Relaxed structures from a DFT study of the aqueous equilibrium [Ba(H2O)9]²⁺ + NO3⁻ ⇌ [Ba(NO3)(H2O)8]⁺ + H2O; ligand, in any protonation state: nitrate

They can include metastable forms and fragments. Learned potentials proposed many of the starting structures.

A dissolved species (1 Ba, 16 H, 1 N and 11 O atoms, charge +1, singlet), relaxed in B3LYP-D4 in a continuum of water:
29
pbc="F F F"
Ba 0.182 0.37 0.209
O -2.256 -0.407 -1.111
N -2.988 -1.421 -1.031
O -2.68 -2.349 -0.231
O -4.008 -1.518 -1.73
O -1.578 -0.96 2.015
O 0.826 -0.734 -2.492
O -0.14 2.372 -1.736
O 1.768 -0.873 2.175
O 1.627 2.406 1.516
O 0.158 -2.48 -0.455
O 2.825 0.432 -0.914
O -1.711 2.199 1.184
H -1.216 -1.508 2.728
H -2.031 -1.586 1.415
H 0.595 -1.612 -2.126
H 0.306 -0.64 -3.303
H -0.187 3.321 -1.547
H 0.282 2.311 -2.607
H 2.672 -0.579 2.37
H 1.804 -1.84 2.229
H 1.215 3.233 1.811
H 2.508 2.665 1.204
H 0.649 -3.187 -0.011
H -0.789 -2.694 -0.335
H 2.55 -0.037 -1.724
H 3.564 -0.085 -0.559
H -1.71 3.162 1.071
H -2.235 2.04 1.984

A dissolved species (1 Ba, 14 H, 1 N and 10 O atoms, charge +1, singlet), relaxed in B3LYP-D4 in a continuum of water:
26
pbc="F F F"
Ba 0.105 0.455 -0.071
O -2.229 -0.831 -1.109
N -2.806 -1.911 -0.832
O -2.446 -2.563 0.186
O -3.722 -2.335 -1.552
O -1.638 -0.49 1.973
O 0.264 -0.114 -2.829
O 0.274 2.862 -1.494
O 1.757 0.292 2.194
O 0.437 -2.362 0.057
O 2.796 0.216 -0.823
O -0.707 2.614 1.517
H -1.286 -0.747 2.839
H -1.977 -1.318 1.578
H -0.266 -0.812 -3.243
H 1.069 -0.058 -3.366
H 0.354 3.758 -1.133
H 0.549 2.937 -2.421
H 1.39 0.446 3.078
H 2.367 -0.454 2.307
H 0.98 -2.765 0.751
H -0.469 -2.688 0.218
H 3.525 0.21 -0.184
H 3.077 -0.389 -1.527
H -0.368 3.521 1.462
H -1.03 2.522 2.427

A dissolved species (1 Ba, 10 H, 1 N and 8 O atoms, charge +1, singlet), relaxed in B3LYP-D4 in a continuum of water:
20
pbc="F F F"
Ba 0.092 0.046 0.169
O -2.684 -0.221 -0.52
N -2.575 -0.228 -1.775
O -1.425 -0.114 -2.276
O -3.573 -0.343 -2.497
O -0.142 -2.649 -0.46
O -0.668 2.627 -0.446
O 1.569 1.639 1.896
O 2.447 -0.277 -1.221
O -0.268 -1.165 2.62
H 0.417 -3.351 -0.093
H -0.372 -2.951 -1.352
H -1.244 2.894 -1.18
H -0.334 3.455 -0.068
H 2.133 1.293 2.605
H 1.965 2.49 1.652
H 2.562 -0.854 -1.993
H 3.138 0.399 -1.306
H -0.781 -1.976 2.766
H -0.257 -0.714 3.479

A dissolved species (1 Ba, 12 H, 1 N and 9 O atoms, charge +1, singlet), relaxed in B3LYP-D4 in a continuum of water:
23
pbc="F F F"
Ba -0.064 -0.266 0.035
O 2.247 1.304 0.132
N 2.64 2.453 -0.198
O 3.856 2.691 -0.281
O 1.801 3.354 -0.438
O 0.763 -0.314 2.691
O 1.666 -1.268 -1.895
O -0.788 2.405 -0.136
O -0.44 -2.89 0.894
O -2.663 -0.178 1.011
O -1.592 -0.85 -2.214
H 2.627 -1.137 -1.883
H -3.221 -0.92 1.288
H -0.504 -3.161 1.823
H 0.062 2.879 -0.286
H -2.556 -0.76 -2.264
H 1.275 0.406 3.092
H -1.289 -0.831 -3.135
H -0.922 -3.571 0.4
H -1.426 2.799 -0.75
H 1.528 -2.086 -2.399
H -3.221 0.61 1.101
H 0.22 -0.667 3.413

A dissolved species (1 Ba, 8 H, 1 N and 7 O atoms, charge +1, singlet), relaxed in B3LYP-D4 in a continuum of water:
17
pbc="F F F"
Ba 0.104 0.028 0.043
O 2.001 1.802 1.206
N 2.198 1.187 2.29
O 1.569 0.11 2.483
O 2.981 1.625 3.136
O 0.217 1.755 -2.092
O -0.813 -2.373 1.018
O -2.501 0.804 0.267
O 0.665 -1.696 -1.999
H -0.29 1.657 -2.914
H 0.408 2.704 -2.025
H -0.945 -2.575 1.958
H -1.418 -2.965 0.544
H -3.171 0.411 0.847
H -2.874 1.653 -0.02
H 1.105 -1.469 -2.833
H 0.763 -2.657 -1.91

A dissolved species (1 Ba, 10 H, 1 N and 8 O atoms, charge +1, singlet), relaxed in B3LYP-D4 in a continuum of water:
20
pbc="F F F"
Ba 0.021 -0.565 -0.402
O -0.559 2.155 -0.549
N -0.699 3.085 0.29
O -1.122 2.823 1.442
O -0.42 4.251 -0.026
O 2.356 -2.019 -0.387
O -1.729 0.118 1.614
O -0.349 0.091 -3.041
O 1.782 0.75 1.257
O -1.425 -2.847 0.099
H -0.445 0.994 -3.383
H -1.356 -3.701 -0.357
H -1.603 1.09 1.712
H 2.512 -2.867 -0.832
H 1.523 1.54 1.758
H -0.237 -0.47 -3.823
H 2.497 0.345 1.772
H -2.282 -2.869 0.552
H -1.705 -0.246 2.512
H 3.239 -1.658 -0.209

A dissolved species (1 Ba, 14 H, 1 N and 10 O atoms, charge +1, singlet), relaxed in B3LYP-D4 in a continuum of water:
26
pbc="F F F"
Ba 0.04 -0.048 -0.011
O 2.111 -1.984 -0.679
N 2.009 -1.972 -1.934
O 1.156 -1.213 -2.462
O 2.735 -2.694 -2.634
O -2.791 0.424 -0.014
O 2.131 0.002 1.887
O 2.062 1.666 -0.947
O -0.417 2.326 1.443
O -1.077 1.396 -2.183
O -0.928 -1.182 2.371
O -1.254 -2.427 -0.796
H -1.15 -2.762 -1.7
H -1.865 -1.312 2.583
H 2.074 0.371 2.782
H 2.778 2.059 -0.426
H -0.776 2.255 -2.516
H 0.207 3.067 1.392
H -3.421 -0.299 -0.156
H 2.109 2.101 -1.812
H -0.475 -1.162 3.228
H -2.133 -2.724 -0.516
H -1.985 1.545 -1.872
H -3.22 0.999 0.639
H 2.765 -0.727 1.958
H -0.686 2.295 2.374

A dissolved species (1 Ba, 16 H, 1 N and 11 O atoms, charge +1, singlet), relaxed in B3LYP-D4 in a continuum of water:
29
pbc="F F F"
Ba 0.178 -0.271 -0.209
O -0.056 2.387 0.925
N -0.691 2.85 1.901
O -0.584 4.046 2.211
O -1.445 2.089 2.57
O -1.532 -2.321 -1.121
O -0.168 -0.475 2.609
O 1.514 -1.454 -2.391
O -1.805 0.823 -2.009
O 2.77 0.173 0.823
O 1.494 1.778 -1.68
O 1.166 -2.745 0.751
O -2.568 0.334 0.627
H -2.408 0.924 1.391
H -2.171 -2.187 -1.838
H -1.283 -3.256 -1.178
H -0.6 0.375 2.827
H 0.614 -0.517 3.181
H 2.267 -1.027 -2.829
H 1.023 -1.884 -3.108
H -1.737 1.718 -2.374
H -2.429 0.897 -1.261
H 3.39 0.781 0.392
H 3.323 -0.544 1.169
H 1.322 2.673 -1.35
H 1.368 1.842 -2.64
H 0.754 -3.202 1.5
H 1.467 -3.454 0.163
H -3.174 -0.352 0.947

A dissolved species (1 Ba, 12 H, 1 N and 9 O atoms, charge +1, singlet), relaxed in B3LYP-D4 in a continuum of water:
23
pbc="F F F"
Ba -0.103 -0.137 -0.091
O 1.263 0.62 2.339
N 0.583 1.634 2.649
O -0.411 1.93 1.937
O 0.888 2.324 3.632
O -1.921 1.474 -1.492
O -0.185 -1.107 -2.696
O 2.4 -1.297 -0.608
O -0.08 -2.675 1.053
O 1.514 2.024 -0.874
O -2.628 -0.736 0.963
H -1.655 1.936 -2.302
H -2.493 2.104 -1.025
H -0.931 -1.004 -3.307
H 0.319 -1.861 -3.038
H 3.047 -1.448 0.1
H 2.93 -1.024 -1.373
H -0.79 -3.096 1.561
H 0.688 -3.256 1.157
H 1.218 2.926 -0.675
H 2.457 2.021 -0.65
H -2.736 -1.236 1.788
H -3.372 -0.114 0.952

A dissolved species (1 Ba, 16 H, 1 N and 11 O atoms, charge +1, singlet), relaxed in B3LYP-D4 in a continuum of water:
29
pbc="F F F"
Ba 0.07 -0.293 -0.207
O -0.173 2.323 1.023
N -0.095 2.832 2.169
O 0.127 4.048 2.296
O -0.246 2.108 3.184
O -1.579 -2.504 -0.779
O -0.407 -0.59 2.559
O 1.522 -1.377 -2.376
O -1.748 0.286 -2.398
O 2.632 0.369 0.766
O 1.065 2.046 -1.53
O 1.37 -2.631 0.745
O -2.702 0.45 0.247
H -2.857 1.26 0.757
H -2.185 -2.497 -1.536
H -1.278 -3.423 -0.708
H -0.362 0.339 2.884
H 0.226 -1.081 3.105
H 2.352 -0.962 -2.657
H 1.056 -1.577 -3.203
H -1.631 1.066 -2.962
H -2.439 0.537 -1.756
H 3.162 1.117 0.45
H 3.277 -0.294 1.054
H 0.785 2.727 -0.895
H 0.735 2.351 -2.389
H 0.97 -3.152 1.458
H 1.698 -3.289 0.113
H -3.347 -0.189 0.588

A dissolved species (1 Ba, 14 H, 1 N and 10 O atoms, charge +1, singlet), relaxed in B3LYP-D4 in a continuum of water:
26
pbc="F F F"
Ba 0.021 -0.034 0
O 2.127 -1.927 -0.677
N 2.022 -1.919 -1.931
O 1.146 -1.185 -2.457
O 2.767 -2.618 -2.633
O -2.809 0.436 -0.005
O 2.114 0.029 1.896
O 2.022 1.724 -0.954
O -0.43 2.352 1.434
O -1.086 1.45 -2.15
O -0.941 -1.177 2.382
O -1.246 -2.423 -0.792
H -1.122 -2.748 -1.697
H -1.88 -1.291 2.593
H 2.047 0.403 2.788
H 2.891 1.697 -0.525
H -0.787 2.321 -2.454
H 0.206 3.083 1.387
H -3.435 -0.289 -0.16
H 2.218 1.759 -1.903
H -0.492 -1.142 3.241
H -2.137 -2.71 -0.541
H -1.997 1.586 -1.84
H -3.238 0.994 0.662
H 2.738 -0.708 1.979
H -0.719 2.335 2.359

A dissolved species (1 Ba, 14 H, 1 N and 10 O atoms, charge +1, singlet), relaxed in B3LYP-D4 in a continuum of water:
26
pbc="F F F"
Ba 0.051 -0.048 0
O 2.122 -1.985 -0.658
N 2.041 -1.958 -1.914
O 1.192 -1.198 -2.445
O 2.783 -2.666 -2.611
O -2.781 0.408 0.034
O 2.136 0.019 1.911
O 2.099 1.629 -0.973
O -0.4 2.347 1.417
O -1.11 1.36 -2.173
O -0.899 -1.219 2.373
O -1.25 -2.406 -0.842
H -1.108 -2.712 -1.751
H -1.837 -1.341 2.583
H 2.024 0.295 2.834
H 2.611 2.239 -0.42
H -0.826 2.217 -2.526
H 0.25 3.066 1.394
H -3.403 -0.321 -0.114
H 2.074 2.047 -1.848
H -0.446 -1.215 3.23
H -2.163 -2.654 -0.634
H -2.013 1.503 -1.843
H -3.212 0.971 0.696
H 2.778 -0.707 1.945
H -0.714 2.328 2.335

A dissolved species with 12 outer waters (1 Ba, 38 H, 1 N and 22 O atoms, charge +1, singlet), relaxed in B3LYP-D4 in a continuum of water:
62
pbc="F F F"
Ba -0.254 0.17 -0.11
O 1.67 -2.04 -0.2
N 1.967 -1.968 -1.416
O 1.448 -1.043 -2.104
O 2.748 -2.774 -1.934
O -2.783 0.681 1.143
O 1.81 0.91 1.667
O 1.272 2.273 -1.397
O -0.592 3.042 0.526
O -1.882 1.304 -2.174
O -0.804 -1.446 2.19
O -1.781 -1.984 -1.121
H -2.227 -1.719 -1.958
H -0.981 -0.812 2.915
H 1.454 1.564 2.311
H 2.218 2.066 -1.249
H -2.519 1.909 -1.737
H 0.16 3.178 -0.083
H -3.338 -0.12 1.094
H 1.099 2.243 -2.362
H -0.078 -2.041 2.504
H -2.481 -2.14 -0.449
H -2.393 0.609 -2.644
H -3.239 1.406 0.667
H 2.276 0.209 2.181
H -0.239 3.114 1.441
O -0.316 -4.25 -1.701
H -0.861 -3.457 -1.482
H -0.944 -4.88 -2.083
O -2.589 -0.985 -3.535
H -1.708 -0.983 -3.995
H -3.241 -1.297 -4.179
O 0.313 2.706 3.113
H 0.49 3.34 3.823
H -0.413 2.113 3.435
O 4.779 -1.03 0.415
H 5.737 -0.953 0.542
H 4.487 -0.139 0.107
O -1.637 0.872 3.606
H -2.189 0.908 2.786
H -2.257 0.927 4.349
O 3.677 1.441 -0.234
H 3.048 1.375 0.529
H 4.282 2.165 -0.011
O -3.281 -2.089 1.189
H -2.426 -2.036 1.681
H -3.789 -2.803 1.598
O 3.284 -1.178 2.685
H 3.844 -1.034 3.463
H 3.899 -1.192 1.905
O 0.106 1.942 -3.904
H -0.705 1.859 -3.342
H -0.074 2.657 -4.533
O -0.055 -0.787 -4.51
H 0.045 0.191 -4.449
H 0.505 -1.112 -3.779
O 1.278 -3.038 2.911
H 2.053 -2.428 2.861
H 1.264 -3.357 3.825
O -3.167 2.961 -0.373
H -2.278 3.202 -0.017
H -3.688 3.777 -0.394

A dissolved species with 12 outer waters (1 Ba, 40 H, 1 N and 23 O atoms, charge +1, singlet), relaxed in B3LYP-D4 in a continuum of water:
65
pbc="F F F"
Ba -0.731 -0.131 -0.009
O -3.391 -0.047 -1.38
N -3.693 -1.261 -1.342
O -2.905 -2.061 -0.762
O -4.739 -1.678 -1.861
O -2.008 -1.139 2.361
O -0.3 -0.979 -2.722
O -1.009 2.148 -1.805
O 1.38 -0.548 1.926
O 0.543 2.405 0.484
O 0.003 -2.894 -0.003
O 1.922 -0.276 -1.355
O -2.612 1.772 1.146
H -1.478 -0.729 3.086
H -1.863 -2.114 2.41
H -0.645 -1.845 -3.012
H -0.28 -0.363 -3.478
H -0.351 2.595 -1.237
H -0.583 1.995 -2.68
H 2.187 -0.002 1.789
H 1.696 -1.472 1.845
H 0.258 2.731 1.362
H 1.481 2.666 0.359
H 0.929 -3.081 0.272
H -0.16 -3.333 -0.861
H 1.434 -0.823 -2.003
H 2.692 -0.794 -1.033
H -2.955 2.372 0.443
H -3.384 1.25 1.465
O 2.446 -3.05 1.173
H 3.193 -2.6 0.709
H 2.828 -3.794 1.662
O -0.258 0.23 4.011
H 0.43 -0.053 3.366
H -0.465 1.153 3.742
O -4.464 -0.07 2.021
H -3.639 -0.571 2.245
H -4.906 0.09 2.867
O 0.293 1.431 -4.118
H 0.181 1.915 -4.95
H 1.199 1.651 -3.796
O 3.756 0.824 1.407
H 4.331 1.097 2.137
H 3.628 1.626 0.843
O 3.166 2.927 -0.231
H 3.59 3.797 -0.197
H 3.089 2.686 -1.186
O -3.312 3.36 -1.016
H -4.087 2.993 -1.466
H -2.534 2.957 -1.473
O -1.564 -3.82 2.04
H -0.971 -3.589 1.281
H -0.993 -4.271 2.68
O 4.132 -1.382 -0.128
H 4.186 -0.579 0.448
H 5.004 -1.494 -0.535
O -0.829 2.746 2.901
H -1.595 2.479 2.327
H -1.109 3.544 3.371
O -1.242 -3.578 -2.449
H -2.02 -3.262 -1.946
H -1.532 -4.379 -2.91
O 2.677 1.883 -2.736
H 3.481 1.7 -3.246
H 2.471 1.038 -2.247
